Relaxed structures: amorphous H42B25N21C12 at 1.959 g/cm³

A learned potential made each cell by melting and quenching, and DFT then relaxed it at 0 K.

A cell of the glass, at a fixed density (B36C17H60N30), relaxed in r2SCAN+rVV10:
143
Lattice="9.692 0 0 0 9.692 0 0 0 9.692" pbc="T T T"
H 2.441 7.127 0.131
B 9.203 1.038 0.228
B 1.909 1.52 0.182
B 0.007 5.218 0.186
N 4.755 4.542 0.284
B 8.307 7.171 0.257
B 5.785 8.174 0.389
N 6.207 0.11 0.516
B 3.302 4.697 0.503
B 0.235 6.827 0.635
H 3.745 0.643 0.655
C 4.381 7.729 0.894
H 5.673 0.84 0.981
N 7.12 4.031 1.034
N 7.118 7.69 1.014
H 1.933 9.174 0.951
N 8.738 0.027 1.076
N 9.527 4.296 1.346
B 5.786 4.552 1.261
H 9.46 9.042 1.299
B 7.391 9.258 1.406
H 4.469 6.813 1.469
C 1.567 2.202 1.555
H 3.98 8.472 1.588
N 2.58 4.832 1.783
H 6.992 7.12 1.848
B 0.486 3.19 1.857
B 8.18 4.493 1.876
N 1.089 6.945 1.889
H 3.739 2.931 2.001
N 1.849 9.303 1.95
H 5.063 1.838 2.174
B 2.659 3.355 2.24
H 7.668 2.224 2.313
B 1.526 5.655 2.334
B 1.453 0.885 2.422
N 5.551 5.157 2.5
B 1.663 8.03 2.635
H 4.584 5.367 2.721
H 4.412 0.31 2.773
N 6.968 9.297 2.87
H 6.191 8.646 2.986
C 5.007 1.185 3.054
H 0.191 3.182 3.136
N 7.968 5.217 3.093
H 3.328 7.277 3.243
H 9.639 8.433 3.216
C 7.422 2.153 3.37
H 7.735 8.867 3.388
B 6.523 5.398 3.479
B 6.475 0.919 3.632
N 0.751 0.799 3.683
H 4.4 1.764 3.741
H 6.873 3.055 3.651
N 0.888 5.377 3.73
N 2.373 3.377 3.801
B 9.087 5.838 3.825
H 8.353 2.164 3.919
C 2.501 7.61 3.911
B 0.952 3.906 4.017
B 0.026 9.33 3.985
H 2.434 2.415 4.118
H 0.548 1.622 4.23
B 3.548 4.104 4.371
H 3.84 9.186 4.436
H 4.539 3.47 4.543
H 5.947 8.49 4.514
N 3.461 5.462 4.647
N 6.038 5.907 4.729
B 2.088 6.274 4.663
H 6.483 0.642 4.836
H 2.872 1.266 4.779
N 8.517 6.712 4.8
H 0.301 3.483 4.927
B 4.63 6.203 5.049
C 3.242 8.453 4.981
N 8.925 9.175 5.158
B 8.34 7.912 5.45
H 8.607 1.681 5.54
B 5.785 8 5.544
H 4.936 1.346 5.621
B 7.284 6.133 5.55
H 7.36 4.036 5.739
H 2.143 4.067 5.786
C 4.331 7.616 5.801
C 2.795 1.157 5.857
B 8.84 0.613 5.999
H 0.847 1.95 6.029
B 2.396 9.352 5.995
C 1.596 6.437 6.213
H 6.259 2.649 6.326
C 7.719 4.865 6.348
H 0.813 5.685 6.335
N 7.041 7.683 6.316
C 4.196 1.238 6.407
H 8.799 4.755 6.357
C 1.816 2.07 6.514
H 4.913 4.177 6.483
C 2.005 3.549 6.714
H 6.553 0.425 6.81
H 2.42 6.051 6.818
H 3.949 7.374 6.794
H 9.646 7.675 6.777
H 4.444 0.327 6.949
C 1.017 7.591 7.035
N 1.522 8.973 7.039
H 4.297 2.066 7.103
H 1.027 3.872 7.052
H 7.948 2.522 7.205
N 9.031 0.536 7.405
B 6.604 2.415 7.424
C 4.492 4.536 7.413
H 7.331 4.742 7.351
H 4.508 5.632 7.412
H 1.686 1.7 7.526
N 6.576 0.898 7.717
B 3.022 4.132 7.722
H 9.665 5.119 7.781
B 7.039 7.635 7.766
B 0.657 0.196 7.913
B 8.152 1.523 8.025
H 8.825 6.729 8.012
H 5.031 8.174 8.008
H 1.035 7.235 8.065
H 9.231 3.664 8.527
N 8.055 7.112 8.531
N 5.92 8.287 8.507
H 3.531 0.661 8.595
N 6.323 3.203 8.611
N 9.465 4.64 8.637
B 5.229 4.107 8.68
B 6.22 0.054 8.766
H 3.768 6.76 8.75
H 3.164 8.413 8.886
N 2.56 4.355 9.031
H 1.566 4.227 9.134
N 0.834 0.822 9.233
N 8.293 2.049 9.383
C 3.403 1.245 9.501
H 4.04 2.129 9.475
C 3.39 7.505 9.453
H 0.574 7.631 9.482
B 7.29 3.073 9.658

A cell of the glass, at a fixed density (B36C17H60N30), relaxed in r2SCAN+rVV10:
143
Lattice="9.692 0 0 0 9.692 0 0 0 9.692" pbc="T T T"
H 5.647 1.056 0.015
C 1.628 0.103 0.086
H 1.785 2.589 0.058
H 3.348 7.483 0.173
H 9.175 0.581 0.26
N 8.925 1.562 0.275
H 9.229 4.644 0.28
C 8.832 5.648 0.319
C 3.346 6.403 0.257
H 7.768 5.601 0.519
H 6.267 7.253 0.456
N 7.241 3.234 0.827
H 4.256 6.153 0.786
H 1.29 6.548 0.758
B 1.884 4.373 0.959
N 4.708 2.723 1.125
H 5.412 5.231 1.125
C 2.137 5.931 1.058
B 7.76 1.902 1.199
H 9.237 6.139 1.194
B 5.33 1.274 1.27
H 8.287 7.712 1.341
H 9.353 9.081 1.366
H 3.751 2.641 1.482
B 1.504 0.309 1.635
H 9.642 3.334 1.597
H 4.145 9.17 1.596
N 6.752 0.936 1.656
B 9.474 2.164 1.677
H 5.073 3.45 1.732
N 4.199 0.47 1.782
C 8.541 8.614 1.906
B 6.926 3.984 1.998
B 7.144 9.304 1.995
C 5.97 5.172 2.054
H 6.541 6.094 2.09
N 2.114 3.679 2.217
H 5.269 7.973 2.162
N 0.769 1.289 2.352
H 1.718 2.744 2.351
B 2.823 6.413 2.395
C 6.15 8.345 2.686
N 2.847 7.761 2.779
B 1.932 8.913 2.805
H 0.411 6.069 2.947
B 8.282 2.272 2.987
H 6.686 7.448 2.996
B 3.737 0.857 3.07
N 7.4 3.361 3.214
N 3.544 5.443 3.209
H 8.366 5.991 3.172
B 2.765 4.256 3.314
B 9.164 8.094 3.292
H 3.905 1.988 3.371
B 5.071 5.143 3.428
C 9.27 6.504 3.511
B 0.417 0.879 3.789
N 0.686 8.931 3.797
H 5.376 0.331 3.876
N 2.991 0.031 3.999
N 8.714 1.392 4.03
C 5.748 8.992 3.985
B 3.376 8.207 4.094
N 5.201 3.821 4.223
H 5.684 5.885 4.151
B 6.475 3.21 4.303
H 8.273 8.459 4.318
H 5.135 7.077 4.48
H 9.404 6.211 4.553
H 2.308 6.612 4.577
H 6.638 9.138 4.58
N 2.737 3.704 4.746
C 4.792 8.085 4.674
H 9.588 4.377 5.016
B 1.016 8.204 5.03
B 7.881 1.342 5.149
N 1.298 1.495 5.071
B 4.199 3.356 5.089
N 2.327 7.471 5.147
B 2.571 0.689 5.247
H 2.699 4.614 5.213
H 6.875 6.773 5.159
N 6.802 2.258 5.363
B 8.353 8.349 5.613
B 1.573 3.038 5.65
N 0.429 4.041 5.812
H 4.279 5.553 5.779
H 0.743 1.209 5.882
C 7.264 7.272 6.05
N 0.054 8.076 6.028
N 8.051 0.174 6.117
C 4.822 8.308 6.122
N 4.493 2.649 6.265
B 5.809 2.106 6.409
N 3.175 0.617 6.533
B 2.778 7.044 6.518
H 7.771 6.513 6.641
H 7.189 0.173 6.676
C 3.661 5.748 6.658
H 4.757 7.341 6.691
H 8.79 0.363 6.8
B 6.167 8.015 6.812
H 3.067 4.867 6.922
B 4.072 9.285 7.004
N 2.12 2.863 7.066
B 0.458 4.652 7.11
B 0.499 7.208 7.08
B 3.365 2.068 7.153
H 8.079 3.377 7.255
H 4.346 5.829 7.498
N 9.581 5.946 7.493
N 6.111 1.444 7.617
C 1.896 7.611 7.633
H 1.891 8.697 7.625
H 5.598 3.963 7.672
H 0.014 1.597 7.837
H 7.062 1.306 7.888
B 1.467 3.68 8.033
N 8.145 3.182 8.249
C 6.08 8.433 8.317
C 4.734 9.189 8.44
B 5.081 0.996 8.597
N 3.949 2.009 8.606
B 9.052 2.176 8.649
H 2.056 7.229 8.62
N 5.752 3.99 8.686
B 9.155 6.442 8.734
H 6.978 6.529 8.697
H 6.932 9.037 8.676
H 9.079 7.671 8.765
H 5.229 6.596 8.901
H 5.651 4.968 8.961
H 3.399 5.966 8.961
H 1.473 0.903 9.05
C 6.155 7.133 9.073
H 3.228 1.602 9.198
B 7.089 3.497 9.151
H 4.137 8.832 9.268
B 4.465 3.269 9.362
H 3.699 4.151 9.408
N 1.57 3.546 9.49
H 0.904 9.017 9.497
H 2.582 9.338 9.553

A cell of the glass, at a fixed density (B36C17H60N30), relaxed in r2SCAN+rVV10:
143
Lattice="9.692 0 0 0 9.692 0 0 0 9.692" pbc="T T T"
H 1.954 1.306 0.017
C 7.525 5.228 0.079
B 7.624 8.251 0.081
H 4.941 9.645 0.236
N 8.186 2.323 0.277
B 4.807 8.475 0.305
H 0.694 4.948 0.351
H 6.497 5.354 0.42
N 7.483 9.622 0.517
H 0.641 0.314 0.595
N 2.898 4.94 0.635
B 3.677 3.728 0.697
H 2.805 8.764 0.669
C 1.569 0.803 0.897
C 0.118 4.233 0.913
H 5.857 1.504 1
N 0.415 7.325 0.978
H 6.188 7.169 1.169
H 0.838 8.239 1.15
B 8.402 4.844 1.405
B 8.595 7.414 1.427
C 2.599 9.531 1.429
C 5.231 7.6 1.493
H 1.324 1.554 1.649
H 0.937 6.727 1.619
H 4.602 6.707 1.59
H 3.5 0.387 1.675
N 6.135 2.158 1.72
H 0.753 3.881 1.738
B 8.131 0.068 1.813
B 7.629 2.373 1.835
N 3.739 2.979 1.891
B 2.752 5.622 1.892
H 2.648 6.8 1.993
C 8.227 6.157 2.272
N 8.624 8.597 2.328
H 2.286 9.004 2.332
B 5.088 2.76 2.421
N 8.391 1.267 2.465
N 7.944 3.704 2.494
H 7.155 6.157 2.532
H 5.932 9.289 2.564
B 2.754 3.409 2.84
C 5.448 8.34 2.766
H 7.069 4.039 2.909
H 4.263 1.039 3.026
N 2.677 4.831 3.063
H 4.483 8.581 3.218
H 2.033 2.674 3.401
B 9.52 8.59 3.402
B 9.374 1.294 3.473
H 6.081 7.788 3.463
B 9.023 6.157 3.571
H 6.441 1.007 3.723
N 5.354 3.387 3.734
B 8.917 3.706 3.651
H 4.402 6.689 3.664
N 0.484 0.127 3.834
H 5.017 4.329 3.909
N 0.057 7.312 4.009
B 4.36 0.888 4.193
N 9.502 2.524 4.184
H 7.815 9.266 4.209
N 9.275 4.935 4.287
B 3.129 5.242 4.358
N 3.977 6.33 4.505
B 1.774 9.649 4.488
C 5.842 1.034 4.631
H 2.944 7.896 4.615
H 2.683 1.981 4.789
C 2.958 0.93 4.911
B 5.492 2.549 4.876
N 2.052 8.292 4.901
H 5.312 8.496 4.909
B 1.056 7.264 4.978
H 6.428 5.971 5.153
H 7.143 8.016 5.207
C 7.561 9.025 5.228
H 2.88 4.558 5.304
B 0.418 4.913 5.445
B 0.344 2.512 5.514
H 7.817 3.492 5.716
H 3.948 8.795 5.696
C 6.637 0.384 5.788
N 4.848 8.33 5.793
H 8.46 8.914 5.822
H 9.646 0.524 5.917
B 4.557 6.746 5.867
H 3.029 0.805 5.995
N 1.03 6.147 5.963
N 0.74 3.724 6.134
C 5.872 5.86 6.107
H 4.038 3.353 6.169
H 7.248 1.147 6.271
N 0.365 1.349 6.327
C 5.085 3.036 6.28
H 8.475 6.721 6.347
H 2.795 7.55 6.259
B 6.018 4.298 6.468
C 7.51 3.862 6.699
H 0.16 8.134 6.734
H 6.569 6.327 6.81
N 3.266 6.816 6.816
B 5.639 9.363 6.773
B 2.159 5.85 6.863
H 8.2 4.652 6.984
B 9.449 7.004 6.963
H 4.776 0.56 7.079
H 7.621 3.007 7.365
B 5.138 1.953 7.455
B 1.111 3.767 7.542
H 1.704 9.207 7.55
H 3.23 0.155 7.718
B 9.654 1.599 7.657
H 4.224 4.913 7.703
H 8.622 9.459 7.786
N 2.028 4.814 7.876
H 6.185 1.712 8.012
B 5.931 8.291 8.024
N 2.617 9.091 7.968
H 3.018 2.386 8.075
H 5.953 4.601 8.081
N 8.782 0.656 8.244
B 3.134 7.735 8.165
N 0.392 2.8 8.377
N 9.404 6.684 8.422
C 4.005 2.175 8.501
C 4.928 4.63 8.461
N 7.11 7.707 8.585
N 4.637 7.754 8.721
H 4.823 6.773 8.922
H 7.5 4.497 8.959
N 2.207 6.94 9.044
B 2.424 5.501 9.109
B 8.019 6.583 9.074
H 3.881 1.392 9.247
C 4.593 3.395 9.223
H 5.02 5.416 9.204
B 0.782 7.012 9.252
B 8.07 0.937 9.407
H 7.494 2.874 9.443
B 9.474 3.09 9.636
H 5.524 3.059 9.669

A cell of the glass, at a fixed density (B35C17H60N29), relaxed in r2SCAN+rVV10:
141
Lattice="9.6167 0 0 0 9.6167 0 0 0 9.6167" pbc="T T T"
N 8.688 2.096 0.123
H 4.106 3.442 0.149
H 3.698 0.085 0.296
N 2.785 0.445 0.522
B 2.721 1.895 0.536
N 4.01 2.506 0.502
B 2.65 6.71 0.508
N 4.122 7.149 0.541
B 0.348 1.716 0.63
N 1.489 2.606 0.652
B 6.563 8.71 0.671
N 7.68 9.598 0.717
N 0.058 4.765 0.806
N 7.197 5.025 0.792
N 2.543 5.114 0.89
H 9.076 7.199 0.855
N 0.469 0.297 1.02
B 1.727 9.267 0.977
B 1.322 4.058 1.259
B 8.906 9.141 1.283
B 5.057 2.122 1.387
B 8.405 4.551 1.408
B 6.057 4.508 1.531
H 3.296 4.887 1.526
B 5.189 6.817 1.466
N 6.423 7.583 1.54
N 1.938 7.862 1.526
N 6.018 3.095 1.743
C 9.004 7.656 1.864
H 4.436 0.198 1.998
N 5.202 0.849 2.034
N 5.18 5.47 2.076
H 2.728 7.98 2.164
B 7.568 7.209 2.362
B 0.831 7.295 2.366
B 7.18 2.732 2.502
N 8.233 3.7 2.538
H 1.348 3.922 2.452
H 4.407 5.178 2.651
H 2.566 2.218 2.927
H 3.007 0.177 3.114
H 3.731 3.505 3.078
H 1.441 5.379 3.115
B 6.064 0.768 3.167
H 0.224 1.491 3.173
H 4.66 7.728 3.186
N 7.176 1.591 3.329
C 1.516 6.412 3.462
H 2.585 6.638 3.55
C 3.256 2.688 3.627
H 9.448 9.465 3.589
H 4.06 1.998 3.828
B 8.896 3.918 3.753
H 9.499 4.912 3.833
C 7.307 6.703 3.832
C 9.518 0.852 4.003
H 7.531 5.652 4.011
H 2.114 8.596 4.002
C 3.022 9.185 4.018
H 6.265 6.895 4.063
H 5.644 5.186 4.224
B 4.424 8.374 4.186
H 8.078 8.614 4.327
N 5.527 9.613 4.344
B 8.161 1.62 4.531
H 1.112 6.409 4.463
H 4.786 0.69 4.555
H 4.15 4.649 4.582
H 9.21 7.335 4.594
H 0.745 0.833 4.689
H 2.184 4.165 4.708
C 8.162 7.591 4.689
H 2.85 0.284 4.823
H 5.57 2.796 4.84
N 8.729 3.019 4.814
H 1.621 2.563 4.907
C 2.544 3.146 4.881
N 5.028 4.964 5.007
H 0.026 5.415 5.466
N 4.531 7.514 5.455
B 6.251 0.285 5.638
H 2.333 7.667 5.591
B 5.474 3.58 5.727
N 7.323 1.161 5.79
B 4.68 6.179 5.845
B 9.585 3.241 5.912
H 9.359 9.355 5.863
H 2.322 5.718 6.073
C 0.37 4.708 6.21
H 7.001 5.68 6.201
N 7.861 7.705 6.153
H 6.971 8.219 6.211
H 3.614 0.774 6.324
B 3.17 2.983 6.349
H 4.444 3.381 6.408
H 7.447 3.996 6.418
H 0.785 7.452 6.368
C 1.743 7.958 6.444
H 1.602 9.033 6.366
H 0.803 1.278 6.453
B 4.617 8.314 6.673
B 8.823 8.734 6.673
C 1.728 5.161 6.795
N 5.616 9.318 6.774
C 0.288 2.099 6.941
C 6.607 3.475 6.881
C 3.372 1.563 7.025
B 7.027 1.964 6.997
H 4.438 5.883 6.956
B 7.313 6.501 6.992
H 9.001 1.643 7.327
C 2.608 4.074 7.425
B 9.301 5.009 7.527
H 2.496 1.219 7.572
H 6.346 6.932 7.581
B 2.519 7.62 7.734
H 4.179 1.6 7.76
H 0.872 2.388 7.804
N 3.849 8.045 7.836
H 3.46 4.574 7.898
N 9.092 8.876 8.008
B 6.023 0.079 8.103
H 5.297 4.765 8.051
B 1.335 5.794 8.145
H 2.096 3.532 8.222
C 6.174 4.122 8.214
N 6.841 1.223 8.282
H 9.388 3.965 8.275
C 8.226 5.917 8.259
H 0.113 9.583 8.336
H 8.521 8.512 8.746
H 8.536 6.817 8.78
N 1.965 6.86 8.816
H 5.832 3.321 8.868
B 7.159 5.049 8.99
B 0.042 5.066 9.063
B 4.549 7.98 9.073
H 8.642 2.954 9.219
N 5.67 8.844 9.192
B 7.675 1.152 9.459
H 2.911 4.776 9.615

A cell of the glass, at a fixed density (B35C17H59N30), relaxed in r2SCAN+rVV10:
141
Lattice="9.6563 0 0 0 9.6563 0 0 0 9.6563" pbc="T T T"
H 4.57 0.642 0.103
C 3.603 3.461 0.068
C 0.459 8.333 0.071
H 2.598 1.594 0.172
C 2.334 2.655 0.171
N 9.176 1.079 0.281
H 5.372 2.154 0.341
H 7.482 3.256 0.321
H 9.197 3.841 0.345
H 0.626 5.893 0.381
H 1.219 7.725 0.573
H 6.54 9.129 0.611
C 6.624 0.54 0.769
C 5.261 1.169 0.76
N 6.18 6.548 0.82
B 5.036 7.398 0.79
H 4.183 3.44 0.983
H 7.913 5.241 1.012
B 9.5 9.362 1.052
H 1.85 0.371 1.415
N 1.458 2.903 1.366
H 7.652 8.252 1.404
B 0.201 1.782 1.491
B 6.842 5.507 1.482
H 2.273 6.184 1.506
H 3.584 5.047 1.654
H 9.451 6.754 1.734
H 7.007 0.65 1.78
H 3.715 8.618 1.76
N 0.99 0.503 1.944
H 6.134 3.574 1.917
B 1.448 4.314 2.01
N 4.438 7.948 1.981
C 8.465 8.622 2.013
H 2.002 2.489 2.136
C 2.632 5.321 2.086
H 3.609 1.194 2.209
C 4.694 1.289 2.16
H 8.043 2.722 2.15
N 8.814 2.157 2.471
C 6.268 4.501 2.497
H 8.956 4.745 2.454
C 9.071 7.366 2.543
H 4.954 2.244 2.616
H 5.092 0.525 2.822
H 7.999 9.155 2.844
C 0.265 4.636 2.939
H 5.304 4.793 2.896
H 2.57 8.54 2.941
H 3.229 3.05 2.967
H 8.26 6.778 2.994
H 6.152 7.451 3.247
B 5.087 7.959 3.249
H 6.928 4.265 3.336
H 0.226 7.518 3.258
B 1.145 0.223 3.37
H 0.527 5.542 3.471
B 2.896 5.971 3.497
B 8.679 1.522 3.693
H 0.149 3.835 3.658
N 2.293 9.117 3.721
H 2.284 6.937 3.776
H 6.642 2.145 4.017
C 3.012 3.031 4.029
N 0.101 0.717 4.187
H 1.977 3.31 4.209
H 8.7 6.188 4.315
H 3.183 2.01 4.364
N 3.861 5.486 4.394
N 7.399 1.647 4.497
N 4.628 8.558 4.498
B 4.077 4.044 4.565
H 7.068 0.692 4.663
B 3.262 9.092 4.769
H 0.034 0.379 5.129
H 0.353 7.993 5.09
N 5.217 3.59 5.217
N 6.095 5.985 5.346
B 4.63 6.191 5.443
N 8.676 6.186 5.351
B 7.182 6.824 5.418
N 7.03 8.257 5.405
N 7.655 3.935 5.472
B 5.673 8.783 5.51
B 0.329 6.929 5.594
B 8.775 4.689 5.655
B 6.292 4.546 5.765
B 7.631 2.527 5.887
N 2.95 0.085 6.008
N 0.382 4.129 6.037
H 7.711 8.707 6.004
N 1.483 6.361 6.16
B 0.397 2.732 6.398
B 1.533 4.913 6.355
H 0.157 8.84 6.351
N 5.41 0.111 6.518
B 1.701 0.651 6.541
B 4.11 0.773 6.515
N 8.853 1.991 6.514
B 5.174 2.925 6.509
N 4.001 6.725 6.635
N 1.622 2.07 6.662
B 2.795 2.833 6.817
N 4.013 2.118 6.922
N 6.479 2.261 6.926
N 2.667 4.247 6.885
B 2.615 7.051 6.863
H 3.483 4.8 7.101
C 0.475 9.55 7.129
B 6.442 0.849 7.182
B 8.883 0.783 7.227
H 7.913 6.615 7.43
B 6.048 4.538 7.522
H 4.981 3.837 7.614
H 0.168 7.419 7.744
N 7.608 0.367 7.943
B 4.807 6.8 7.882
N 2.272 7.867 7.988
B 6.797 3.221 8.101
N 5.702 5.802 8.187
B 0.91 8.425 8.208
H 7.609 9.005 8.181
H 0.945 5.903 8.331
H 0.113 3.375 8.426
C 7.915 6.932 8.472
H 8.605 4.668 8.586
H 5.298 8.732 8.842
H 4.189 2.995 8.947
B 9.179 7.482 8.882
B 3.197 8.433 8.88
H 1.721 2.811 8.951
C 9.489 4.225 9.033
C 4.607 7.893 8.996
H 0.167 1.067 9.147
B 6.66 6.428 9.078
N 7.354 2.628 9.2
C 0.885 5.258 9.197
H 1.883 4.882 9.34
H 3.475 4.498 9.434
B 7.691 1.22 9.46
H 2.817 9.356 9.568
